Relaxed structures: Im-3m Mo(110) on Fm-3m DyH2(111)

8 cells of Mo(110) on 5 of DyH2(111), with [001] along [1-21]; the film is strained by +2.6% and +0.5% in the plane and −1.1% along its normal. The learned potential PET-MAD placed the film on the substrate, for up to three pairs of terminations. DFT then relaxed up to 6 Å on each side of the interface, with the rest of the substrate held and the rest of the film rigid, and the same atoms of each slab alone.

The interface (Dy20H40Mo48), relaxed in r2SCAN+rVV10:
108
Lattice="0 6.3298 0 -9.1363 -3.1649 0 0 0 38.4" pbc="T T F"
H -5.488 -1.051 7.475
H -7.315 2.114 7.475
H -3.661 2.114 7.475
H -0.006 2.114 7.475
H -1.833 5.279 7.475
Dy -7.316 -0.003 8.406
Dy -3.662 -0.003 8.406
Dy -5.489 3.162 8.406
Dy -1.835 3.162 8.406
Dy -0.007 6.326 8.406
H -7.321 -2.113 9.086
H -5.493 1.052 9.086
H -1.839 1.052 9.086
H -3.666 4.217 9.086
H -0.012 4.217 9.086
H -7.317 -0.001 10.595
H -3.663 -0.001 10.595
H -0.009 -0.001 10.595
H -5.49 3.164 10.595
H -1.836 3.164 10.595
Dy -7.316 -2.113 11.374
Dy -5.489 1.051 11.374
Dy -1.834 1.052 11.374
Dy -3.661 4.216 11.374
Dy -0.007 4.216 11.374
H -5.49 -1.056 12.121
H -7.317 2.109 12.121
H -3.663 2.109 12.121
H -0.008 2.109 12.121
H -1.835 5.274 12.121
H -7.314 -2.095 13.601
H -5.494 1.053 13.604
H -1.822 1.052 13.604
H -3.657 4.207 13.624
H -0.002 4.234 13.602
Dy -5.513 -1.042 14.348
Dy -7.312 2.131 14.342
Dy -3.658 2.065 14.322
Dy -0.003 2.13 14.343
Dy -1.801 5.287 14.351
H -9.13 -3.138 15.096
H -7.322 0.026 15.094
H -3.658 -0.025 15.116
H -5.471 3.16 15.084
H -1.845 3.16 15.083
H -9.127 -1 16.563
H -5.592 -1.019 16.603
H -3.655 1.98 16.569
H -7.321 2.17 16.564
H -3.656 4.203 16.598
H -1.723 5.312 16.607
Dy -9.117 -3.077 17.348
Dy -7.334 0.089 17.34
Dy -5.439 3.108 17.33
Dy -1.875 3.109 17.33
Dy -3.657 -0.045 17.383
H -5.517 1.02 18.091
H -1.8 1.022 18.095
H -7.267 -1.887 18.542
H -0.028 4.437 18.552
Mo -8.295 -0.889 20.026
Mo -5.844 0.946 19.968
Mo -1.455 0.948 19.969
Mo -8.151 2.276 20.027
Mo -3.659 2.498 20.026
Mo -5.968 4.149 20.016
Mo -1.335 4.145 20.021
Mo -3.656 -0.784 20.15
Mo -8.197 0.858 22.149
Mo -8.247 -2.307 22.155
Mo -5.953 -0.705 22.182
Mo -3.652 0.875 22.202
Mo -5.929 2.466 22.187
Mo -1.378 2.466 22.186
Mo -3.652 4.039 22.189
Mo -1.356 5.628 22.184
Mo -8.226 -0.73 24.368
Mo -3.654 -0.718 24.368
Mo -5.94 0.884 24.367
Mo -1.369 0.885 24.365
Mo -8.212 2.436 24.366
Mo -3.654 2.449 24.372
Mo -5.944 4.046 24.355
Mo -1.36 4.046 24.354
Mo -8.221 -2.292 26.555
Mo -5.937 -0.709 26.555
Mo -8.221 0.873 26.555
Mo -3.653 0.873 26.555
Mo -5.937 2.455 26.555
Mo -1.369 2.455 26.555
Mo -3.653 4.038 26.555
Mo -1.369 5.62 26.555
Mo -8.22 -0.713 28.77
Mo -3.652 -0.713 28.77
Mo -5.936 0.87 28.77
Mo -1.368 0.87 28.77
Mo -8.22 2.452 28.77
Mo -3.652 2.452 28.77
Mo -5.936 4.035 28.77
Mo -1.368 4.035 28.77
Mo -8.223 -2.293 30.843
Mo -5.939 -0.711 30.843
Mo -8.223 0.872 30.843
Mo -3.654 0.872 30.843
Mo -5.939 2.454 30.843
Mo -1.37 2.454 30.843
Mo -3.654 4.037 30.843
Mo -1.37 5.619 30.843

The strained slab of Im-3m Mo(110) alone (Mo48), relaxed in r2SCAN+rVV10:
48
Lattice="0 6.3298 0 -9.1363 -3.1649 0 0 0 24" pbc="T T F"
Mo -8.223 -0.691 6.631
Mo -3.655 -0.691 6.631
Mo -5.939 0.891 6.631
Mo -1.371 0.891 6.631
Mo -8.223 2.474 6.631
Mo -3.655 2.474 6.631
Mo -5.939 4.056 6.631
Mo -1.371 4.056 6.631
Mo -8.223 -2.273 8.699
Mo -5.938 -0.691 8.699
Mo -8.223 0.892 8.699
Mo -3.654 0.892 8.699
Mo -5.938 2.474 8.699
Mo -1.37 2.474 8.699
Mo -3.654 4.057 8.699
Mo -1.37 5.639 8.699
Mo -8.223 -0.691 10.9
Mo -3.655 -0.691 10.9
Mo -5.939 0.892 10.9
Mo -1.371 0.892 10.9
Mo -8.223 2.474 10.9
Mo -3.655 2.474 10.9
Mo -5.939 4.056 10.9
Mo -1.371 4.056 10.9
Mo -8.223 -2.273 13.086
Mo -5.939 -0.69 13.086
Mo -8.223 0.892 13.086
Mo -3.655 0.892 13.086
Mo -5.939 2.474 13.086
Mo -1.371 2.474 13.086
Mo -3.655 4.057 13.086
Mo -1.371 5.639 13.086
Mo -8.222 -0.694 15.301
Mo -3.654 -0.694 15.301
Mo -5.938 0.889 15.301
Mo -1.37 0.889 15.301
Mo -8.222 2.471 15.301
Mo -3.654 2.471 15.301
Mo -5.938 4.054 15.301
Mo -1.37 4.054 15.301
Mo -8.225 -2.274 17.374
Mo -5.941 -0.691 17.374
Mo -8.225 0.891 17.374
Mo -3.656 0.891 17.374
Mo -5.941 2.473 17.374
Mo -1.372 2.473 17.374
Mo -3.656 4.056 17.374
Mo -1.372 5.638 17.374
